Relaxed structures from a DFT study of an O vacancy near the interface of SiO2 on Si(001)

They can include metastable forms and reference structures, such as a clean host or a free molecule. Learned potentials proposed many of the starting structures, and made any amorphous part.

A reaction's end (FH7O85Si166), relaxed in r2SCAN:
259
Lattice="12.1738 0 0 0 12.1738 0 -0.3008 0.1299 29.8115" pbc="T T T"
O 0.915 8.373 0.026
Si 9.333 11.325 0.066
O 3.788 1.432 0.214
O 5.939 6.134 0.175
Si 2.412 8.987 0.414
O 10.396 10.172 0.46
Si 2.242 0.954 0.55
Si 7.093 10.621 0.611
Si 5.263 1.976 0.7
Si 11.883 3.957 0.742
Si 4.443 5.598 0.658
Si 7.419 6.695 0.738
Si 11.682 7.728 0.661
Si 9.532 3.351 0.896
O 9.832 0.387 0.968
Si 2.305 11.017 1.692
Si 3.479 7.383 1.835
Si 6.092 0.126 1.916
Si 1.091 2.47 1.949
Si 10.867 9.505 1.91
Si 12.073 5.912 1.998
Si 7.164 8.668 1.962
Si 4.789 3.777 2.081
Si 8.391 5.019 2.054
Si 9.63 1.445 2.204
Si 4.16 11.59 3.148
Si 0.49 10.451 3.165
Si 2.893 3.165 3.323
Si 1.738 6.671 3.272
Si 5.289 8.05 3.253
Si 9.018 9.144 3.336
Si 7.785 0.72 3.428
Si 11.556 1.808 3.439
Si 6.619 4.316 3.414
Si 10.228 5.584 3.405
Si 1.099 8.579 4.546
Si 3.527 1.244 4.564
Si 5.971 6.211 4.644
Si 4.726 9.838 4.641
Si 10.857 3.699 4.697
Si 2.343 4.941 4.728
Si 8.422 10.999 4.677
Si 12.103 12.14 4.722
Si 7.185 2.508 4.786
Si 9.633 7.382 4.76
Si 1.762 0.625 6.017
Si 5.317 1.849 6.021
Si 0.504 4.318 6.05
Si 4.185 5.545 6.04
Si 11.504 7.991 6.023
Si 2.907 9.177 5.977
Si 6.578 10.387 6.016
Si 9.048 3.086 6.079
Si 7.785 6.757 6.058
Si 10.246 11.577 6.051
Si 5.971 0.035 7.382
Si 9.655 1.244 7.402
Si 1.13 2.466 7.37
Si 4.763 3.688 7.381
Si 8.414 4.917 7.408
Si 12.084 6.148 7.389
Si 3.55 7.368 7.376
Si 7.191 8.575 7.41
Si 10.865 9.772 7.42
Si 2.338 10.981 7.383
Si 7.813 0.639 8.736
Si 11.485 1.859 8.745
Si 2.948 3.078 8.739
Si 10.259 5.522 8.744
Si 1.741 6.727 8.744
Si 4.159 11.575 8.747
Si 6.59 4.274 8.755
Si 5.376 7.94 8.763
Si 9.034 9.147 8.771
Si 0.519 10.397 8.761
Si -0.082 0.052 10.119
Si 3.553 1.242 10.093
Si 7.223 2.457 10.113
Si 10.889 3.692 10.103
Si 2.363 4.897 10.107
Si 5.977 6.092 10.128
Si 9.628 7.301 10.129
Si 1.116 8.546 10.09
Si 4.774 9.762 10.112
Si 8.432 10.995 10.1
Si 5.386 1.831 11.447
Si 11.474 7.909 11.449
Si 2.945 9.122 11.442
Si 1.742 0.644 11.485
Si 9.059 3.089 11.462
Si 0.564 4.261 11.468
Si 4.162 5.483 11.515
Si 7.811 6.666 11.501
Si 6.607 10.379 11.451
Si 10.259 11.614 11.459
Si 9.686 1.287 12.822
Si 4.798 3.623 12.845
Si -0.034 6.084 12.801
Si 7.184 8.532 12.78
Si 10.832 9.743 12.761
Si 2.331 10.938 12.772
Si 6 12.198 12.818
Si 1.186 2.466 12.89
Si 8.441 4.848 12.91
Si 3.529 7.33 12.855
Si 7.835 0.72 14.149
Si 8.988 9.176 14.109
Si 0.502 10.275 14.089
Si 4.155 11.509 14.124
Si 11.506 1.88 14.219
Si 10.358 5.484 14.172
Si 1.736 6.664 14.249
Si 5.38 7.946 14.164
Si 3.05 2.983 14.288
Si 6.575 4.201 14.27
Si 9.711 7.37 15.412
Si 8.384 11.043 15.432
Si -0.087 12.11 15.403
Si 5.976 6.13 15.494
Si 3.624 1.063 15.61
Si 10.939 3.702 15.639
Si 2.503 4.861 15.607
Si 1.051 8.494 15.577
Si 4.782 9.738 15.556
Si 7.158 2.365 15.725
Si 7.951 6.544 16.643
Si 10.301 11.399 16.723
Si 1.821 12.201 16.748
Si 2.849 9.27 16.841
Si 6.454 10.896 16.768
Si 8.899 3.514 16.862
Si 11.23 8.407 16.885
Si 5.567 1.023 16.994
Si 0.695 4.307 16.954
Si 4.31 5.521 17.023
O 8.306 5.022 17.137
O 10.739 9.912 17.258
O 2.353 10.754 17.308
H 4.81 4.281 17.693
O 0.463 5.742 17.697
H 10.061 0.109 17.894
O 7.868 7.583 17.899
O 1.317 0.704 18.128
O 1.05 3.287 18.178
O 3.074 8.342 18.198
O 6.899 10.119 18.157
O 9.239 3.003 18.382
O 11.265 7.761 18.385
Si 4.163 7.222 18.689
Si 7.034 8.633 18.789
Si 11.683 6.291 18.881
O 5.549 8.028 18.936
Si 1.627 2.017 18.986
O 10.396 5.336 18.992
Si 4.653 1.341 19.199
O 3.232 2.165 19.195
Si 9.709 3.998 19.579
O 4.375 12.016 19.797
O 5.635 2.135 20.222
O 3.835 6.617 20.186
O 7.811 8.767 20.193
O 0.3 6.365 20.266
O 0.827 1.783 20.364
O 10.817 3.23 20.435
O 8.439 4.465 20.436
H 2.261 10.901 20.65
O 8.443 11.221 20.941
O 10.557 0.697 21.017
O 6.287 5.83 20.985
O 8.046 1.575 21.113
Si 11.577 1.97 21.09
Si 3.568 11.392 21.079
H 2.24 8.119 21.225
Si 8.153 9.718 21.449
Si 6.563 2.041 21.546
Si 4.823 6.344 21.469
Si 9.057 0.397 21.567
Si 7.42 4.853 21.602
O 4.428 10.183 21.724
Si 0.466 6.903 21.774
O 1.502 8.143 21.84
O 3.393 0.38 22.199
O 6.703 3.523 22.183
O 9.504 9.296 22.207
O 5.033 7.721 22.27
O 4.181 5.205 22.408
O 11.221 7.375 22.381
O 6.899 9.633 22.462
O 11.897 2.316 22.626
O 0.946 5.629 22.637
O 5.904 1.044 22.658
H 10.518 4.357 22.664
Si 5.342 9.254 22.664
O 8.227 5.567 22.799
O 9.018 0.343 23.189
Si 4.377 1.12 23.244
Si 10.316 8.385 23.242
O 4 2.68 23.264
Si 11.118 3.392 23.574
Si 3.984 4.226 23.681
O 9.219 7.563 24.12
Si 1.119 5.198 24.18
Si 8.768 6.029 24.229
O 5.028 9.457 24.246
O 2.553 4.522 24.332
O 11.242 9.245 24.255
O 9.953 2.57 24.37
O 11.223 0.28 24.506
Si 9.767 0.962 24.479
O 0.055 4.041 24.559
O 4.228 0.413 24.702
F 10.081 5.306 24.744
O 5.053 4.516 24.873
O 1.635 12.083 24.928
O 0.982 6.512 25.111
O 4.851 7.067 25.178
O 7.71 5.634 25.351
Si 5.423 8.537 25.525
Si 0.173 12.218 25.617
Si 3.024 0.112 25.749
O 8.97 0.62 25.83
O 7.035 8.543 25.752
Si 11.148 9.45 25.869
Si 4.81 5.673 25.991
O 9.565 9.55 26.171
O -0.235 10.799 26.33
Si 1.005 7.325 26.509
O 2.194 8.436 26.499
O 0.266 1.364 26.587
O 11.789 8.162 26.63
O 2.871 1.397 26.739
O 3.414 5.404 26.722
Si 8.049 9.388 26.694
O 3.165 10.976 26.682
O 7.414 10.877 26.792
Si 7.457 5.277 26.904
O 4.731 8.999 26.913
Si 8.239 12.227 27.138
O 7.401 3.694 27.193
O 5.936 5.767 27.15
Si 3.211 9.46 27.238
Si 1.522 1.943 27.474
O 7.233 1.158 27.73
O 1.698 3.562 27.661
O 1.2 6.221 27.704
O 8.567 6.042 27.799
Si 2.343 5.054 27.864
O 8.155 8.661 28.137
O 9.288 11.835 28.314
Si 7.242 2.626 28.397
O 2.921 9.405 28.829
O 1.244 1.208 28.894
Si 8.667 7.291 28.862
H -0.201 4.321 29.143
O 5.856 2.692 29.249
H 5.982 10.516 29.198
O 8.526 2.894 29.335
O 3.127 5.201 29.279
O 10.221 7.473 29.349

A reaction's end (FH7O85Si166), relaxed in r2SCAN:
259
Lattice="12.1738 0 0 0 12.1738 0 -0.3008 0.1299 29.8115" pbc="T T T"
O 0.977 8.341 0.008
O 5.982 6.08 0.104
Si 9.365 11.255 0.123
O 3.823 1.4 0.211
Si 2.469 8.968 0.419
Si 2.273 0.936 0.542
O 10.425 10.096 0.487
Si 4.494 5.566 0.646
Si 11.737 7.688 0.637
Si 7.121 10.573 0.635
Si 5.302 1.937 0.694
Si 11.916 3.917 0.735
Si 7.471 6.624 0.676
Si 9.569 3.293 0.899
O 9.885 0.313 1.019
Si 2.328 10.997 1.691
Si 3.526 7.351 1.831
Si 6.121 0.091 1.923
Si 7.211 8.595 1.936
Si 10.916 9.438 1.932
Si 1.124 2.442 1.952
Si 8.421 4.973 2.04
Si 12.109 5.877 1.985
Si 4.83 3.746 2.072
Si 9.668 1.404 2.224
Si 4.182 11.57 3.15
Si 5.333 8.015 3.247
Si 0.52 10.426 3.171
Si 2.927 3.147 3.318
Si 1.771 6.647 3.263
Si 9.046 9.098 3.336
Si 7.81 0.695 3.437
Si 6.65 4.29 3.415
Si 10.255 5.561 3.39
Si 11.589 1.789 3.452
Si 1.128 8.555 4.546
Si 3.551 1.226 4.566
Si 5.997 6.183 4.647
Si 4.757 9.81 4.632
Si 10.881 3.684 4.697
Si 2.368 4.922 4.725
Si 8.445 10.966 4.672
Si -0.046 12.116 4.728
Si 7.208 2.486 4.793
Si 9.655 7.347 4.764
Si 1.784 0.613 6.02
Si 5.335 1.837 6.025
Si 4.204 5.531 6.042
Si 11.524 7.975 6.022
Si 2.933 9.159 5.974
Si 6.598 10.371 6.014
Si 9.069 3.076 6.082
Si 0.524 4.309 6.05
Si 7.804 6.738 6.065
Si 10.264 11.56 6.05
Si 9.671 1.23 7.401
Si 1.143 2.456 7.371
Si 4.777 3.677 7.385
Si 8.43 4.904 7.418
Si -0.074 6.138 7.393
Si 3.565 7.355 7.379
Si 7.204 8.561 7.414
Si 10.879 9.758 7.422
Si 2.358 10.968 7.381
Si 5.987 12.195 7.382
Si 7.824 0.634 8.736
Si 11.495 1.856 8.747
Si 2.956 3.077 8.742
Si 1.751 6.727 8.749
Si 4.172 11.57 8.748
Si 6.6 4.269 8.762
Si 10.271 5.524 8.753
Si 5.385 7.936 8.768
Si 9.042 9.145 8.776
Si 0.532 10.394 8.758
Si -0.077 0.049 10.12
Si 3.559 1.241 10.092
Si 7.232 2.452 10.115
Si 10.896 3.692 10.107
Si 2.366 4.897 10.111
Si 5.981 6.09 10.133
Si 9.635 7.306 10.141
Si 1.122 8.549 10.095
Si 4.777 9.76 10.118
Si 8.431 10.995 10.108
Si 5.389 1.837 11.445
Si 1.745 0.652 11.483
Si 9.062 3.096 11.464
Si 0.565 4.271 11.476
Si 4.161 5.491 11.518
Si 7.808 6.676 11.508
Si 11.479 7.929 11.461
Si 2.943 9.132 11.452
Si 6.599 10.387 11.461
Si 10.258 11.619 11.463
Si 9.682 1.293 12.825
Si 4.798 3.631 12.841
Si -0.033 6.103 12.808
Si 7.175 8.543 12.792
Si 10.829 9.762 12.785
Si 2.322 10.954 12.78
Si 5.978 12.208 12.828
Si 1.184 2.471 12.892
Si 8.438 4.858 12.91
Si 3.529 7.339 12.861
Si 7.819 0.729 14.141
Si 8.977 9.185 14.124
Si 0.496 10.322 14.116
Si 4.125 11.541 14.148
Si 11.5 1.894 14.222
Si 10.35 5.509 14.169
Si 5.367 7.971 14.181
Si 3.051 2.989 14.284
Si 6.566 4.226 14.267
Si 1.736 6.685 14.258
Si 9.698 7.38 15.434
Si 8.362 11.06 15.432
Si 5.984 6.159 15.506
Si -0.11 12.148 15.458
Si 10.932 3.724 15.618
Si 2.516 4.868 15.592
Si 1.048 8.531 15.575
Si 4.759 9.771 15.569
Si 3.564 1.084 15.651
Si 7.117 2.372 15.703
Si 7.949 6.559 16.692
Si 10.264 11.408 16.743
Si 8.873 3.503 16.801
Si 6.439 10.918 16.775
Si 1.753 0.092 16.87
Si 0.701 4.315 16.925
Si 11.234 8.428 16.876
Si 2.82 9.337 16.852
Si 5.522 1.041 17.002
Si 4.309 5.55 17.017
O 8.266 5.005 17.122
O 10.719 9.921 17.268
O 2.306 10.803 17.364
O 0.538 5.79 17.613
H 4.805 4.329 17.722
H 10.011 0.099 17.925
O 7.88 7.586 17.966
O 1.01 3.317 18.185
O 3.069 8.393 18.189
O 6.929 10.144 18.152
O 1.252 0.737 18.287
O 9.228 2.944 18.303
O 11.308 7.761 18.367
O 10.463 5.223 18.694
Si 4.171 7.282 18.651
Si 11.692 6.257 18.781
Si 7.051 8.674 18.828
O 5.553 8.08 18.931
Si 1.551 2.098 19.095
Si 4.578 1.349 19.202
O 3.167 2.199 19.276
Si 9.639 4.044 19.427
O 4.299 12.022 19.799
O 3.812 6.69 20.149
O 5.612 2.126 20.181
O 8.311 4.537 20.172
O 0.27 6.237 20.199
O 7.764 8.883 20.254
O 0.746 2.063 20.509
O 10.644 3.399 20.477
F 9.608 6.928 20.46
H 2.13 10.979 20.617
O 6.209 5.799 20.933
H 10.253 7.426 20.942
O 7.975 1.347 21.035
H 2.508 7.732 20.985
Si 3.454 11.402 21.063
O 10.606 0.891 21.227
Si 11.479 2.267 21.232
O 8.844 11.073 21.274
Si 4.791 6.378 21.434
Si 6.56 1.987 21.482
Si 7.409 4.855 21.455
Si 0.548 6.946 21.616
O 1.798 7.953 21.603
Si 8.126 9.666 21.616
Si 9.125 0.423 21.703
O 4.242 10.15 21.716
O 11.406 7.841 21.99
O 6.809 3.474 22.065
O 3.32 0.387 22.193
O 5.074 7.743 22.239
O 4.047 5.256 22.321
O 6.744 9.855 22.419
O 5.844 1.076 22.625
O 9.141 8.872 22.591
Si 5.243 9.3 22.64
O 11.612 2.857 22.735
O 8.22 5.566 22.652
O 0.676 5.741 22.681
Si 4.321 1.155 23.199
O 3.893 2.708 23.173
O 8.985 0.618 23.306
Si 10.445 8.212 23.254
Si 3.875 4.255 23.58
Si 10.864 3.694 23.93
Si 9.26 5.427 23.888
O 10.026 6.864 24.044
O 2.44 4.549 24.248
Si 1.055 5.352 24.2
O 11.29 9.171 24.243
O 4.955 9.456 24.234
O 11.294 0.331 24.453
Si 9.833 1.006 24.616
O 4.228 0.469 24.671
O 5.037 4.527 24.682
O 10.03 2.598 24.797
O -0.101 4.379 24.793
O 1.169 6.718 25.04
O 1.681 12.014 24.975
O 4.794 7.07 25.155
O 8.425 5.149 25.254
Si 5.424 8.523 25.479
O 7.051 8.505 25.616
Si 0.202 12.208 25.606
Si 3.078 0.127 25.76
O 9.088 0.461 25.92
Si 4.951 5.63 25.866
Si 11.173 9.407 25.854
O 9.577 9.409 26.093
O 11.887 10.804 26.293
Si 1.132 7.415 26.495
O 2.267 8.566 26.519
O 0.306 1.357 26.575
Si 8.063 9.275 26.63
O 2.904 1.426 26.723
Si 7.776 5.087 26.725
O 6.3 5.747 26.734
O 11.877 8.176 26.656
O 3.321 11.038 26.735
O 3.683 5.256 26.776
O 7.46 10.768 26.814
O 4.824 8.994 26.912
O 7.483 3.565 27.175
Si 8.282 12.108 27.193
Si 3.332 9.517 27.275
Si 1.556 1.955 27.461
O 1.746 3.575 27.624
O 1.396 6.239 27.598
O 7.271 1.049 27.761
Si 2.48 5.028 27.82
O 8.744 5.894 27.752
O 8.164 8.488 28.036
Si 7.293 2.534 28.398
O 9.324 11.731 28.37
Si 8.743 7.163 28.793
O 1.279 1.226 28.884
O 3.023 9.422 28.862
H -0.161 4.285 29.137
O 5.898 2.633 29.236
H 6.038 10.487 29.2
O 8.567 2.807 29.349
O 3.161 5.173 29.284
O 10.274 7.438 29.323

A reaction's end (FH7O85Si166), relaxed in r2SCAN:
259
Lattice="12.1738 0 0 0 12.1738 0 -0.3008 0.1299 29.8115" pbc="T T T"
O 0.985 8.332 0.005
O 5.987 6.075 0.103
Si 9.371 11.246 0.124
O 3.824 1.389 0.214
Si 2.478 8.955 0.413
Si 2.273 0.93 0.543
O 10.428 10.084 0.488
Si 4.497 5.558 0.637
Si 11.745 7.68 0.634
Si 7.126 10.566 0.636
Si 5.304 1.922 0.697
Si 11.921 3.91 0.734
Si 7.475 6.619 0.675
Si 9.574 3.284 0.895
O 9.894 0.3 1.026
Si 2.333 10.987 1.686
Si 3.532 7.342 1.829
Si 6.125 0.082 1.928
Si 7.216 8.588 1.937
Si 10.922 9.428 1.931
Si 1.127 2.437 1.954
Si 8.426 4.965 2.037
Si 12.115 5.87 1.984
Si 4.833 3.739 2.067
Si 9.673 1.397 2.224
Si 4.184 11.564 3.15
Si 5.338 8.01 3.246
Si 0.526 10.42 3.169
Si 2.932 3.144 3.317
Si 1.776 6.642 3.262
Si 9.051 9.093 3.336
Si 7.815 0.691 3.438
Si 6.653 4.285 3.411
Si 10.259 5.557 3.388
Si 11.593 1.786 3.454
Si 1.134 8.551 4.545
Si 3.556 1.223 4.565
Si 6.002 6.179 4.645
Si 4.761 9.806 4.632
Si 10.885 3.682 4.697
Si 2.374 4.919 4.726
Si 8.452 10.963 4.673
Si -0.04 12.112 4.727
Si 7.213 2.484 4.792
Si 9.661 7.343 4.764
Si 1.789 0.612 6.02
Si 5.34 1.835 6.025
Si 4.21 5.53 6.042
Si 11.53 7.973 6.022
Si 2.938 9.158 5.975
Si 6.604 10.369 6.014
Si 9.073 3.075 6.083
Si 0.529 4.308 6.05
Si 7.809 6.735 6.064
Si 10.269 11.559 6.051
Si 9.676 1.23 7.402
Si 1.149 2.456 7.371
Si 4.783 3.677 7.385
Si 8.435 4.904 7.419
Si -0.067 6.137 7.394
Si 3.573 7.355 7.38
Si 7.21 8.559 7.413
Si 10.885 9.757 7.422
Si 2.365 10.968 7.382
Si 5.994 12.194 7.382
Si 7.829 0.638 8.738
Si 11.501 1.858 8.747
Si 2.963 3.079 8.742
Si 6.605 4.272 8.763
Si 10.276 5.525 8.754
Si 1.759 6.728 8.75
Si 5.392 7.939 8.77
Si 9.047 9.145 8.775
Si 0.538 10.397 8.758
Si 4.179 11.571 8.75
Si -0.07 0.053 10.121
Si 3.568 1.245 10.091
Si 7.236 2.457 10.118
Si 10.903 3.694 10.109
Si 2.377 4.9 10.113
Si 5.988 6.094 10.135
Si 9.642 7.308 10.141
Si 1.13 8.553 10.094
Si 4.787 9.763 10.122
Si 8.437 10.996 10.106
Si 1.755 0.658 11.482
Si 5.393 1.844 11.45
Si 9.067 3.103 11.467
Si 0.573 4.279 11.474
Si 4.171 5.495 11.525
Si 7.814 6.682 11.509
Si 11.486 7.935 11.46
Si 2.951 9.135 11.451
Si 6.61 10.393 11.468
Si 10.262 11.623 11.46
Si 9.681 1.294 12.822
Si -0.021 6.111 12.806
Si 7.189 8.548 12.798
Si 10.838 9.769 12.782
Si 2.335 10.96 12.776
Si 5.987 12.219 12.833
Si 1.196 2.481 12.888
Si 4.805 3.636 12.854
Si 8.446 4.867 12.914
Si 3.535 7.345 12.865
Si 8.993 9.194 14.131
Si 0.506 10.33 14.107
Si 4.135 11.548 14.149
Si 7.823 0.741 14.155
Si 11.507 1.894 14.201
Si 10.361 5.526 14.166
Si 5.375 7.979 14.18
Si 3.051 3.007 14.297
Si 6.579 4.226 14.278
Si 1.742 6.694 14.265
Si 9.733 7.399 15.446
Si 8.366 11.067 15.439
Si -0.101 12.158 15.439
Si 5.988 6.163 15.5
Si 3.569 1.092 15.648
Si 10.935 3.721 15.588
Si 2.506 4.883 15.62
Si 1.065 8.55 15.574
Si 4.775 9.781 15.572
Si 7.138 2.382 15.737
Si 7.961 6.576 16.662
Si 10.271 11.443 16.731
Si 8.908 3.535 16.818
Si 6.45 10.919 16.795
Si 1.754 0.102 16.861
Si 0.667 4.314 16.927
Si 11.264 8.471 16.895
Si 2.838 9.354 16.854
Si 5.524 1.04 17.003
Si 4.318 5.567 17.026
O 8.298 5.035 17.114
O 10.728 9.961 17.259
O 2.317 10.819 17.363
O 0.396 5.776 17.593
H 4.813 4.346 17.732
H 10.023 0.149 17.903
O 7.88 7.602 17.933
O 0.971 3.33 18.196
O 3.098 8.42 18.195
O 6.925 10.15 18.183
O 1.227 0.747 18.266
O 9.339 3.062 18.328
O 11.39 7.866 18.408
Si 4.185 7.296 18.666
Si 11.71 6.35 18.833
Si 7.072 8.669 18.831
O 10.333 5.521 18.935
O 5.578 8.071 18.976
Si 1.519 2.101 19.091
Si 4.538 1.353 19.18
O 3.139 2.209 19.241
Si 9.682 4.149 19.486
O 4.274 12.042 19.818
O 3.795 6.692 20.148
O 5.561 2.165 20.157
O 8.308 4.535 20.223
O 0.405 6.286 20.175
O 7.872 8.808 20.225
O 10.784 3.508 20.434
O 0.748 2.036 20.516
H 2.108 10.962 20.596
O 6.158 5.748 20.949
O 7.875 1.214 21.022
H 2.465 7.846 21.034
Si 3.418 11.398 21.067
O 10.555 0.975 21.199
Si 11.488 2.315 21.244
O 8.914 11.043 21.235
Si 6.489 1.91 21.438
Si 4.75 6.378 21.443
Si 7.381 4.861 21.478
Si 0.549 6.945 21.643
Si 8.169 9.649 21.58
Si 9.12 0.401 21.699
O 1.797 7.965 21.718
O 4.217 10.149 21.715
O 11.372 7.758 21.979
O 6.817 3.407 22.074
O 3.253 0.372 22.206
O 5.086 7.744 22.219
O 4.012 5.261 22.338
O 6.74 9.872 22.299
F 9.12 2.971 22.5
O 5.776 1.036 22.598
H 8.151 3.063 22.581
O 9.112 8.848 22.604
Si 5.259 9.307 22.604
O 11.672 2.884 22.747
O 8.193 5.549 22.684
O 0.691 5.706 22.675
Si 4.264 1.141 23.2
O 3.881 2.704 23.159
Si 10.437 8.179 23.218
O 8.998 0.512 23.316
Si 3.854 4.247 23.59
Si 9.275 5.424 23.921
Si 10.868 3.68 23.951
O 9.991 6.876 24.074
Si 1.049 5.334 24.203
O 11.282 9.151 24.21
O 5.013 9.458 24.206
O 2.431 4.519 24.275
O 11.318 0.287 24.433
Si 9.859 0.965 24.608
O 4.221 0.466 24.675
O 5.034 4.516 24.675
O 10.101 2.546 24.841
O -0.098 4.375 24.822
O 1.188 6.71 25.025
O 1.697 11.989 24.979
O 4.811 7.062 25.127
O 8.4 5.124 25.261
Si 5.446 8.514 25.457
O 7.069 8.486 25.612
Si 0.213 12.179 25.599
Si 3.082 0.112 25.774
Si 11.177 9.384 25.82
O 9.11 0.427 25.916
Si 4.95 5.628 25.855
O 9.586 9.402 26.086
O 11.901 10.772 26.279
Si 1.134 7.402 26.479
O 2.269 8.555 26.517
O 0.314 1.327 26.572
O 11.876 8.154 26.63
Si 8.077 9.262 26.623
O 2.909 1.411 26.734
Si 7.763 5.078 26.735
O 6.289 5.743 26.739
O 3.336 11.025 26.746
O 3.678 5.262 26.761
O 7.466 10.752 26.816
O 4.831 8.979 26.886
O 7.466 3.557 27.184
Si 8.296 12.091 27.187
Si 3.342 9.497 27.269
Si 1.554 1.943 27.459
O 1.75 3.564 27.617
O 1.392 6.228 27.588
O 7.284 1.036 27.748
Si 2.479 5.021 27.808
O 8.738 5.881 27.759
O 8.175 8.478 28.033
Si 7.296 2.515 28.398
O 9.33 11.722 28.373
Si 8.749 7.155 28.793
O 1.275 1.226 28.888
O 3.042 9.396 28.859
H -0.152 4.279 29.137
O 5.903 2.607 29.239
H 6.042 10.481 29.202
O 8.571 2.791 29.348
O 3.167 5.167 29.271
O 10.28 7.425 29.323
